Relaxed structures from a DFT study of MoF6 adsorbed on bare Si0.5Ge0.5(100), with buckled dimers (p(2×2))

They can include metastable forms and reference structures, such as a clean host or a free molecule. Learned potentials proposed many of the starting structures, and made any amorphous part.

A slab (F6Ge28H16MoSi28), relaxed in r2SCAN+rVV10 with the first 32 atoms held:
79
Lattice="11.0667 0 0 0 11.0667 0 0 0 31" pbc="T T F"
H 3.598 0.842 5.015
H 9.121 0.841 5.006
H 4.704 1.916 5.021
H 10.257 1.954 5.036
H 0.807 3.582 5.037
H 6.372 3.599 5.017
H 1.93 4.685 5.029
H 7.483 4.721 5.046
H 9.133 6.326 5.044
H 3.584 6.371 5
H 4.724 7.489 5.036
H 10.237 7.505 5.044
H 0.831 9.102 5.049
H 6.342 9.119 5.042
H 1.928 10.234 5.017
H 7.467 10.225 5.018
Ge 2.767 0 5.959
Ge 8.3 0 5.959
Si 0 2.767 5.959
Ge 5.533 2.767 5.959
Ge 2.767 5.533 5.959
Si 8.3 5.533 5.959
Si 0 8.3 5.959
Si 5.533 8.3 5.959
Si 1.383 1.383 7.343
Ge 6.917 1.383 7.343
Si 4.15 4.15 7.343
Ge 9.683 4.15 7.343
Si 1.383 6.917 7.343
Si 6.917 6.917 7.343
Ge 4.15 9.683 7.343
Ge 9.683 9.683 7.343
Si 2.715 2.813 8.665
Si 0.047 5.525 8.702
Ge 5.551 5.518 8.724
Ge 2.763 8.266 8.742
Si 8.255 8.315 8.689
Si 5.536 11.058 8.716
Ge 11.061 0.043 8.762
Ge 8.343 2.726 8.793
Ge 4.125 1.43 9.992
Ge 9.653 6.907 9.998
Si 1.425 9.72 10.042
Si 1.348 4.124 10.114
Si 6.96 4.155 10.074
Si 9.713 1.376 10.248
Ge 4.175 6.899 10.216
Ge 6.897 9.678 10.157
Si 2.767 0.018 11.354
Ge 5.576 2.774 11.411
Si 8.29 5.549 11.396
Ge 0.012 8.36 11.381
Si 0.032 2.768 11.571
Ge 2.767 5.42 11.581
Si 5.566 8.277 11.614
Ge 8.295 0 11.659
Si 1.509 1.387 12.844
Si 4.16 9.8 12.764
Ge 9.552 4.097 12.918
Ge 1.304 6.861 12.913
Si 7.015 6.878 12.888
Si 9.604 9.508 12.946
Ge 6.863 1.48 13.021
Ge 4.089 3.951 13.038
Si 6.193 4.827 13.645
Si 0.474 10.544 13.629
Si 10.24 6.214 13.669
Ge 2.238 8.895 13.845
Si 4.904 0.548 14.039
Ge 8.636 7.844 14.495
Ge 3.106 2.212 14.56
Ge 7.83 3.233 14.551
F 5.295 8.267 15.391
F 5.354 10.948 15.525
F 2.667 8.647 15.645
Mo 4.457 9.255 16.702
F 3.407 10.614 17.282
F 3.898 7.828 17.74
F 5.996 9.615 17.676

A slab (F6Ge28H16MoSi28), relaxed in r2SCAN+rVV10 with the first 32 atoms held:
79
Lattice="11.0667 0 0 0 11.0667 0 0 0 31" pbc="T T F"
H 3.598 0.842 5.015
H 9.121 0.841 5.006
H 4.704 1.916 5.021
H 10.257 1.954 5.036
H 0.807 3.582 5.037
H 6.372 3.599 5.017
H 1.93 4.685 5.029
H 7.483 4.721 5.046
H 9.133 6.326 5.044
H 3.584 6.371 5
H 4.724 7.489 5.036
H 10.237 7.505 5.044
H 0.831 9.102 5.049
H 6.342 9.119 5.042
H 1.928 10.234 5.017
H 7.467 10.225 5.018
Ge 2.767 0 5.959
Ge 8.3 0 5.959
Si 0 2.767 5.959
Ge 5.533 2.767 5.959
Ge 2.767 5.533 5.959
Si 8.3 5.533 5.959
Si 0 8.3 5.959
Si 5.533 8.3 5.959
Si 1.383 1.383 7.343
Ge 6.917 1.383 7.343
Si 4.15 4.15 7.343
Ge 9.683 4.15 7.343
Si 1.383 6.917 7.343
Si 6.917 6.917 7.343
Ge 4.15 9.683 7.343
Ge 9.683 9.683 7.343
Si 2.724 2.818 8.675
Si 0.039 5.521 8.701
Ge 5.53 5.53 8.721
Ge 2.765 8.265 8.747
Si 8.247 8.31 8.68
Si 5.544 11.061 8.717
Ge 0.013 0.031 8.765
Ge 8.342 2.728 8.788
Ge 4.1 1.391 10.004
Si 6.959 4.177 10.048
Ge 9.667 6.936 9.984
Si 1.36 4.137 10.121
Si 1.417 9.69 10.068
Si 9.726 1.378 10.228
Ge 4.163 6.899 10.238
Ge 6.886 9.665 10.152
Ge 5.568 2.8 11.389
Si 8.271 5.572 11.352
Ge 0.019 8.313 11.396
Si 2.77 11.057 11.4
Si 0.066 2.737 11.552
Ge 2.683 5.506 11.629
Si 5.53 8.312 11.637
Ge 8.38 10.984 11.608
Ge 9.718 4.275 12.772
Si 1.481 1.332 12.876
Ge 6.852 1.306 12.934
Si 7.05 6.953 12.866
Si 3.996 9.645 12.891
Ge 4.048 3.981 12.987
Ge 1.327 7.034 13.006
Si 9.67 9.482 12.983
Si 0.656 10.348 13.611
Si 4.713 0.623 13.653
Si 6.029 5.039 13.671
Ge 7.761 3.35 13.878
Si 10.432 6.157 14.055
Ge 3.1 2.227 14.533
Ge 8.66 7.85 14.523
Ge 2.33 8.792 14.5
F 10.851 2.801 15.476
F 10.854 5.488 15.545
F 8.21 3.121 15.677
Mo 9.967 3.798 16.746
F 8.877 5.151 17.265
F 0.409 4.217 17.744
F 9.416 2.394 17.818

A slab (F6Ge28H16MoSi28), relaxed in r2SCAN+rVV10 with the first 32 atoms held:
79
Lattice="11.0667 0 0 0 11.0667 0 0 0 31" pbc="T T F"
H 3.598 0.842 5.015
H 9.121 0.841 5.006
H 4.704 1.916 5.021
H 10.257 1.954 5.036
H 0.807 3.582 5.037
H 6.372 3.599 5.017
H 1.93 4.685 5.029
H 7.483 4.721 5.046
H 9.133 6.326 5.044
H 3.584 6.371 5
H 4.724 7.489 5.036
H 10.237 7.505 5.044
H 0.831 9.102 5.049
H 6.342 9.119 5.042
H 1.928 10.234 5.017
H 7.467 10.225 5.018
Ge 2.767 0 5.959
Ge 8.3 0 5.959
Si 0 2.767 5.959
Ge 5.533 2.767 5.959
Ge 2.767 5.533 5.959
Si 8.3 5.533 5.959
Si 0 8.3 5.959
Si 5.533 8.3 5.959
Si 1.383 1.383 7.343
Ge 6.917 1.383 7.343
Si 4.15 4.15 7.343
Ge 9.683 4.15 7.343
Si 1.383 6.917 7.343
Si 6.917 6.917 7.343
Ge 4.15 9.683 7.343
Ge 9.683 9.683 7.343
Si 2.716 2.819 8.677
Si 0.053 5.514 8.7
Ge 5.549 5.521 8.722
Ge 2.757 8.265 8.745
Si 8.247 8.316 8.687
Si 5.533 11.062 8.717
Ge 0.006 0.027 8.765
Ge 8.346 2.732 8.78
Ge 4.093 1.393 9.997
Ge 9.635 6.879 9.968
Si 1.371 4.149 10.144
Si 6.932 4.121 10.065
Si 1.408 9.684 10.078
Si 9.739 1.399 10.215
Ge 4.178 6.909 10.21
Ge 6.896 9.688 10.164
Ge 5.503 2.779 11.404
Si 8.28 5.519 11.355
Ge 11.02 8.286 11.383
Si 2.758 11.05 11.398
Ge 8.306 0.059 11.61
Si 0.055 2.76 11.57
Ge 2.78 5.475 11.626
Si 5.515 8.335 11.617
Si 6.917 6.818 12.778
Si 1.551 1.425 12.88
Ge 9.582 4.122 12.873
Si 4.063 9.74 12.882
Si 9.77 9.727 12.891
Ge 6.956 1.561 13.023
Ge 4.19 4.031 13.029
Ge 1.49 7.084 12.965
Si 4.848 0.718 13.645
Si 0.786 10.445 13.611
Si 10.577 6.083 13.692
Ge 8.834 7.757 13.857
Si 6.145 4.991 14.037
Ge 3.183 2.278 14.533
Ge 2.414 8.853 14.498
Ge 7.909 3.284 14.582
F 5.734 8.35 15.399
F 5.711 5.659 15.525
F 8.376 8.037 15.639
Mo 6.603 7.368 16.694
F 7.691 6.027 17.25
F 5.079 6.97 17.678
F 7.146 8.796 17.741

A slab (F6Ge28H16MoSi28), relaxed in r2SCAN+rVV10 with the first 32 atoms held:
79
Lattice="11.0667 0 0 0 11.0667 0 0 0 31" pbc="T T F"
H 3.598 0.842 5.015
H 9.121 0.841 5.006
H 4.704 1.916 5.021
H 10.257 1.954 5.036
H 0.807 3.582 5.037
H 6.372 3.599 5.017
H 1.93 4.685 5.029
H 7.483 4.721 5.046
H 9.133 6.326 5.044
H 3.584 6.371 5
H 4.724 7.489 5.036
H 10.237 7.505 5.044
H 0.831 9.102 5.049
H 6.342 9.119 5.042
H 1.928 10.234 5.017
H 7.467 10.225 5.018
Ge 2.767 0 5.959
Ge 8.3 0 5.959
Si 0 2.767 5.959
Ge 5.533 2.767 5.959
Ge 2.767 5.533 5.959
Si 8.3 5.533 5.959
Si 0 8.3 5.959
Si 5.533 8.3 5.959
Si 1.383 1.383 7.343
Ge 6.917 1.383 7.343
Si 4.15 4.15 7.343
Ge 9.683 4.15 7.343
Si 1.383 6.917 7.343
Si 6.917 6.917 7.343
Ge 4.15 9.683 7.343
Ge 9.683 9.683 7.343
Si 2.716 2.818 8.672
Si 0.035 5.525 8.702
Ge 5.542 5.516 8.725
Ge 2.766 8.27 8.735
Si 8.247 8.317 8.691
Si 5.55 11.051 8.715
Ge 0.011 0.035 8.763
Ge 8.333 2.728 8.79
Ge 4.088 1.369 9.975
Ge 9.642 6.907 9.99
Si 1.356 4.145 10.125
Si 6.945 4.149 10.084
Si 1.397 9.664 10.06
Si 9.723 1.387 10.221
Ge 4.186 6.92 10.205
Ge 6.906 9.688 10.183
Ge 5.505 2.745 11.395
Si 8.27 5.543 11.393
Ge 11.023 8.326 11.389
Si 2.771 11.03 11.361
Si 0.013 2.793 11.553
Ge 2.691 5.558 11.582
Si 5.548 8.3 11.636
Ge 8.388 11.039 11.654
Si 1.376 1.261 12.755
Ge 9.619 4.205 12.902
Si 7.081 6.975 12.897
Si 4.033 9.669 12.86
Ge 7.02 1.532 12.982
Ge 4.199 4.206 12.951
Ge 1.422 7.112 13.003
Si 9.745 9.547 12.98
Si 5.04 0.496 13.679
Si 6.336 4.923 13.652
Si 10.378 6.319 13.66
Ge 3.286 2.154 13.879
Si 0.58 10.498 13.993
Ge 7.926 3.291 14.546
Ge 8.719 7.901 14.502
Ge 2.394 8.847 14.528
F 0.203 2.768 15.374
F 0.131 0.085 15.485
F 2.826 2.386 15.671
Mo 1.016 1.764 16.69
F 2.055 0.398 17.273
F 10.524 1.401 17.634
F 1.561 3.18 17.752

A slab (F6Ge28H16MoSi28), relaxed in r2SCAN+rVV10 with the first 32 atoms held:
79
Lattice="11.0667 0 0 0 11.0667 0 0 0 31" pbc="T T F"
H 3.598 0.842 5.015
H 9.121 0.841 5.006
H 4.704 1.916 5.021
H 10.257 1.954 5.036
H 0.807 3.582 5.037
H 6.372 3.599 5.017
H 1.93 4.685 5.029
H 7.483 4.721 5.046
H 9.133 6.326 5.044
H 3.584 6.371 5
H 4.724 7.489 5.036
H 10.237 7.505 5.044
H 0.831 9.102 5.049
H 6.342 9.119 5.042
H 1.928 10.234 5.017
H 7.467 10.225 5.018
Ge 2.767 0 5.959
Ge 8.3 0 5.959
Si 0 2.767 5.959
Ge 5.533 2.767 5.959
Ge 2.767 5.533 5.959
Si 8.3 5.533 5.959
Si 0 8.3 5.959
Si 5.533 8.3 5.959
Si 1.383 1.383 7.343
Ge 6.917 1.383 7.343
Si 4.15 4.15 7.343
Ge 9.683 4.15 7.343
Si 1.383 6.917 7.343
Si 6.917 6.917 7.343
Ge 4.15 9.683 7.343
Ge 9.683 9.683 7.343
Si 2.711 2.826 8.675
Si 0.043 5.519 8.7
Ge 5.547 5.52 8.721
Ge 2.763 8.258 8.741
Si 8.248 8.318 8.69
Si 5.54 11.065 8.72
Ge 0.006 0.03 8.763
Ge 8.35 2.721 8.786
Ge 4.099 1.409 9.989
Ge 9.657 6.911 9.978
Si 1.347 4.14 10.141
Si 6.95 4.138 10.056
Si 1.421 9.692 10.055
Si 9.732 1.382 10.233
Ge 4.177 6.899 10.217
Ge 6.897 9.689 10.172
Ge 5.548 2.779 11.415
Si 8.304 5.529 11.357
Ge 11.044 8.313 11.387
Si 2.765 11.066 11.363
Si 0.054 2.737 11.582
Ge 2.725 5.498 11.616
Si 5.51 8.335 11.621
Ge 8.332 0.005 11.65
Si 1.503 1.309 12.845
Si 6.937 6.846 12.797
Ge 9.594 4.125 12.88
Si 9.744 9.617 12.933
Si 4.032 9.733 12.867
Ge 6.959 1.508 13.044
Ge 4.038 3.986 13.044
Ge 1.478 7.111 12.997
Si 4.826 0.701 13.647
Si 6.157 4.804 13.646
Si 10.479 6.185 13.614
Si 0.608 10.509 13.963
Ge 8.766 7.757 14.088
Ge 3.1 2.202 14.525
Ge 2.409 8.862 14.527
Ge 7.874 3.291 14.551
F 8.493 10.936 15.395
F 0.161 0.035 15.52
F 9.931 9.189 16.587
F 9.75 1.72 16.733
Mo 9.615 10.969 16.924
F 8.21 10.965 18.085
F 10.848 10.885 18.311

A slab (F6Ge28H16MoSi28, net moment 1.6 μB), relaxed in r2SCAN+rVV10 with the first 32 atoms held:
79
Lattice="11.0667 0 0 0 11.0667 0 0 0 31" pbc="T T F"
H 3.598 0.842 5.015
H 9.121 0.841 5.006
H 4.704 1.916 5.021
H 10.257 1.954 5.036
H 0.807 3.582 5.037
H 6.372 3.599 5.017
H 1.93 4.685 5.029
H 7.483 4.721 5.046
H 9.133 6.326 5.044
H 3.584 6.371 5
H 4.724 7.489 5.036
H 10.237 7.505 5.044
H 0.831 9.102 5.049
H 6.342 9.119 5.042
H 1.928 10.234 5.017
H 7.467 10.225 5.018
Ge 2.767 0 5.959
Ge 8.3 0 5.959
Si 0 2.767 5.959
Ge 5.533 2.767 5.959
Ge 2.767 5.533 5.959
Si 8.3 5.533 5.959
Si 0 8.3 5.959
Si 5.533 8.3 5.959
Si 1.383 1.383 7.343
Ge 6.917 1.383 7.343
Si 4.15 4.15 7.343
Ge 9.683 4.15 7.343
Si 1.383 6.917 7.343
Si 6.917 6.917 7.343
Ge 4.15 9.683 7.343
Ge 9.683 9.683 7.343
Si 2.712 2.816 8.664
Si 0.047 5.526 8.703
Ge 5.553 5.515 8.725
Ge 2.764 8.262 8.741
Si 8.254 8.317 8.688
Si 5.536 11.06 8.718
Ge 11.061 0.043 8.761
Ge 8.345 2.723 8.794
Ge 4.127 1.44 9.989
Ge 9.656 6.915 9.996
Si 1.431 9.723 10.038
Si 1.345 4.122 10.117
Si 6.969 4.159 10.075
Ge 4.175 6.894 10.216
Ge 6.893 9.674 10.157
Si 9.711 1.371 10.25
Si 2.776 0.021 11.348
Ge 5.582 2.78 11.416
Si 8.294 5.559 11.399
Ge 0.017 8.368 11.383
Si 0.029 2.763 11.574
Ge 2.765 5.415 11.585
Si 5.562 8.273 11.614
Ge 8.292 11.059 11.66
Si 1.497 1.368 12.843
Si 4.154 9.792 12.759
Ge 9.549 4.093 12.921
Ge 1.305 6.861 12.916
Si 7 6.869 12.891
Ge 6.856 1.469 13.019
Si 9.58 9.487 12.956
Ge 4.07 3.934 13.05
Si 6.173 4.814 13.648
Si 0.467 10.513 13.614
Si 10.238 6.209 13.683
Ge 2.248 8.881 13.867
Si 4.912 0.521 14.059
Ge 8.614 7.83 14.512
Ge 3.098 2.184 14.575
Ge 7.821 3.224 14.551
F 5.215 8.294 15.158
F 5.375 10.916 15.523
F 2.659 8.678 15.653
Mo 4.54 9.142 16.711
F 3.471 10.554 17.252
F 6.134 9.375 17.642
F 4.048 7.678 17.732

A slab (F6Ge28H16MoSi28, net moment 1.5 μB), relaxed in r2SCAN+rVV10 with the first 32 atoms held:
79
Lattice="11.0667 0 0 0 11.0667 0 0 0 31" pbc="T T F"
H 3.598 0.842 5.015
H 9.121 0.841 5.006
H 4.704 1.916 5.021
H 10.257 1.954 5.036
H 0.807 3.582 5.037
H 6.372 3.599 5.017
H 1.93 4.685 5.029
H 7.483 4.721 5.046
H 9.133 6.326 5.044
H 3.584 6.371 5
H 4.724 7.489 5.036
H 10.237 7.505 5.044
H 0.831 9.102 5.049
H 6.342 9.119 5.042
H 1.928 10.234 5.017
H 7.467 10.225 5.018
Ge 2.767 0 5.959
Ge 8.3 0 5.959
Si 0 2.767 5.959
Ge 5.533 2.767 5.959
Ge 2.767 5.533 5.959
Si 8.3 5.533 5.959
Si 0 8.3 5.959
Si 5.533 8.3 5.959
Si 1.383 1.383 7.343
Ge 6.917 1.383 7.343
Si 4.15 4.15 7.343
Ge 9.683 4.15 7.343
Si 1.383 6.917 7.343
Si 6.917 6.917 7.343
Ge 4.15 9.683 7.343
Ge 9.683 9.683 7.343
Si 2.722 2.82 8.674
Si 0.039 5.522 8.703
Ge 5.531 5.529 8.721
Ge 2.767 8.262 8.747
Si 8.246 8.312 8.678
Si 5.544 11.062 8.719
Ge 0.015 0.029 8.765
Ge 8.344 2.724 8.788
Ge 4.104 1.399 10.002
Si 6.964 4.179 10.044
Ge 9.669 6.944 9.981
Si 1.358 4.135 10.122
Si 1.427 9.693 10.068
Si 9.727 1.374 10.229
Ge 4.164 6.895 10.24
Ge 6.884 9.662 10.155
Si 8.278 5.575 11.347
Si 2.775 0 11.403
Ge 5.571 2.807 11.39
Ge 0.026 8.318 11.4
Si 0.063 2.735 11.554
Ge 2.684 5.499 11.631
Si 5.53 8.307 11.64
Ge 8.38 10.979 11.612
Ge 9.712 4.269 12.767
Si 1.47 1.325 12.88
Ge 6.854 1.308 12.932
Si 7.044 6.936 12.867
Si 3.996 9.641 12.894
Ge 4.029 3.963 12.997
Ge 1.323 7.024 13.003
Si 9.657 9.468 12.992
Si 0.642 10.339 13.615
Si 4.713 0.62 13.666
Si 6.027 5.011 13.663
Ge 7.773 3.335 13.899
Si 10.443 6.133 14.075
Ge 8.658 7.827 14.535
Ge 2.324 8.785 14.499
Ge 3.081 2.215 14.551
F 10.798 2.821 15.275
F 10.882 5.463 15.544
F 8.207 3.126 15.681
Mo 10.042 3.7 16.764
F 8.917 5.104 17.203
F 0.521 4.03 17.742
F 9.553 2.275 17.837

A slab (F6Ge28H16MoSi28), relaxed in r2SCAN+rVV10 with the first 32 atoms held:
79
Lattice="11.0667 0 0 0 11.0667 0 0 0 31" pbc="T T F"
H 3.598 0.842 5.015
H 9.121 0.841 5.006
H 4.704 1.916 5.021
H 10.257 1.954 5.036
H 0.807 3.582 5.037
H 6.372 3.599 5.017
H 1.93 4.685 5.029
H 7.483 4.721 5.046
H 9.133 6.326 5.044
H 3.584 6.371 5
H 4.724 7.489 5.036
H 10.237 7.505 5.044
H 0.831 9.102 5.049
H 6.342 9.119 5.042
H 1.928 10.234 5.017
H 7.467 10.225 5.018
Ge 2.767 0 5.959
Ge 8.3 0 5.959
Si 0 2.767 5.959
Ge 5.533 2.767 5.959
Ge 2.767 5.533 5.959
Si 8.3 5.533 5.959
Si 0 8.3 5.959
Si 5.533 8.3 5.959
Si 1.383 1.383 7.343
Ge 6.917 1.383 7.343
Si 4.15 4.15 7.343
Ge 9.683 4.15 7.343
Si 1.383 6.917 7.343
Si 6.917 6.917 7.343
Ge 4.15 9.683 7.343
Ge 9.683 9.683 7.343
Si 5.539 0 8.72
Si 2.711 2.826 8.675
Si 0.043 5.519 8.7
Ge 5.547 5.519 8.72
Ge 2.76 8.26 8.74
Si 8.246 8.321 8.688
Ge 0.006 0.025 8.766
Ge 8.351 2.72 8.784
Ge 4.089 1.4 9.99
Ge 9.653 6.91 9.975
Si 1.35 4.143 10.14
Si 6.944 4.131 10.055
Si 1.412 9.677 10.065
Si 9.735 1.384 10.231
Ge 4.179 6.905 10.211
Ge 6.901 9.694 10.172
Si 8.295 5.525 11.345
Ge 5.542 2.77 11.415
Ge 11.019 8.311 11.408
Si 2.756 11.059 11.368
Si 0.06 2.737 11.58
Ge 2.732 5.503 11.611
Si 5.507 8.345 11.616
Ge 8.333 0.018 11.651
Si 1.509 1.315 12.85
Si 6.928 6.848 12.787
Ge 9.601 4.136 12.863
Si 4.041 9.749 12.869
Si 9.763 9.661 12.948
Ge 4.049 3.996 13.037
Ge 1.508 7.127 13.002
Ge 6.97 1.522 13.051
Si 10.528 6.17 13.615
Si 4.838 0.718 13.651
Si 6.167 4.81 13.652
Ge 8.787 7.756 14.025
Si 0.62 10.532 14.001
Ge 3.108 2.217 14.526
Ge 2.426 8.876 14.54
Ge 7.89 3.305 14.559
F 8.402 10.984 15.366
F 0.182 0.06 15.537
F 9.913 9.211 16.558
F 9.738 1.71 16.734
Mo 9.539 10.976 16.91
F 8.078 10.811 18.003
F 10.694 10.945 18.377
